Relaxed crystal structures

HfTiNi2 (Amm2), relaxed in r2SCAN:
{"group": "Amm2", "cell": {"a": 3.992, "b": 3.082, "c": 9.644}, "sites": [["Hf", "2a", 0, 0, 0.143], ["Ni", "2a", 0, 0, 0.4135], ["Ti", "2b", 0.5, 0, 0.8623], ["Ni", "2b", 0.5, 0, 0.58]]}

TiW3Ni2B4 (Pmm2), relaxed in r2SCAN:
{"group": "Pmm2", "cell": {"a": 3.185, "b": 4.549, "c": 7.052}, "sites": [["Ni", "1a", 0, 0, 0], ["Ni", "1d", 0.5, 0.5, 0.5016], ["Ti", "1b", 0, 0.5, 0.2066], ["W", "1b", 0, 0.5, 0.8015], ["W", "1c", 0.5, 0, 0.3001], ["W", "1c", 0.5, 0, 0.7037], ["B", "2h", 0.5, 0.2991, 0.003], ["B", "2g", 0, 0.2018, 0.5014]]}

Ti2NiIr (I4/mmm), relaxed in r2SCAN:
{"group": "I4/mmm", "cell": {"a": 4.139, "c": 6.602}, "sites": [["Ti", "4d", 0, 0.5, 0.25], ["Ni", "2a", 0, 0, 0], ["Ir", "2b", 0, 0, 0.5]]}

TiWNi2Ir4 (Amm2), relaxed in r2SCAN:
{"group": "Amm2", "cell": {"a": 4.311, "b": 5.457, "c": 9.205}, "sites": [["Ti", "2a", 0, 0, 0.3333], ["Ni", "2a", 0, 0, 0.8307], ["Ir", "4d", 0, 0.2433, 0.0837], ["W", "2b", 0.5, 0, 0.6613], ["Ni", "2b", 0.5, 0, 0.1586], ["Ir", "4e", 0.5, 0.2423, 0.9075]]}

TiW2Ni2Ir5 (Amm2), relaxed in r2SCAN:
{"group": "Amm2", "cell": {"a": 4.322, "b": 13.662, "c": 4.723}, "sites": [["Ti", "2a", 0, 0, 0], ["Ir", "4d", 0, 0.1022, 0.4958], ["Ni", "4d", 0, 0.2049, 0.0047], ["Ir", "2b", 0.5, 0, 0.3413], ["Ir", "4e", 0.5, 0.1083, 0.8434], ["W", "4e", 0.5, 0.196, 0.3349]]}

TiNbNi6 (P63/mmc), relaxed in r2SCAN:
{"group": "P6_3/mmc", "cell": {"a": 5.079, "c": 8.417}, "sites": [["Ti", "2a", 0, 0, 0], ["Nb", "2c", "1/3", "2/3", 0.25], ["Ni", "6g", 0.5, 0, 0], ["Ni", "6h", 0.829, 0.658, 0.25]]}

Ti2Nb3Ni4Ir11 (P4/mmm), relaxed in r2SCAN:
{"group": "P4/mmm", "cell": {"a": 3.878, "c": 18.548}, "sites": [["Nb", "1a", 0, 0, 0], ["Ir", "1c", 0.5, 0.5, 0], ["Ir", "4i", 0, 0.5, 0.1047], ["Ti", "2g", 0, 0, 0.2015], ["Ni", "2h", 0.5, 0.5, 0.2029], ["Ir", "4i", 0, 0.5, 0.2995], ["Nb", "2g", 0, 0, 0.3986], ["Ni", "2h", 0.5, 0.5, 0.3999], ["Ir", "2e", 0, 0.5, 0.5]]}

Hf3Ti2Ni4Ir11 (P4/mmm), relaxed in r2SCAN:
{"group": "P4/mmm", "cell": {"a": 3.897, "c": 18.738}, "sites": [["Hf", "1a", 0, 0, 0], ["Ir", "1c", 0.5, 0.5, 0], ["Ir", "4i", 0, 0.5, 0.1068], ["Ti", "2g", 0, 0, 0.2009], ["Ni", "2h", 0.5, 0.5, 0.2023], ["Ir", "4i", 0, 0.5, 0.2958], ["Hf", "2g", 0, 0, 0.3982], ["Ni", "2h", 0.5, 0.5, 0.3987], ["Ir", "2e", 0, 0.5, 0.5]]}
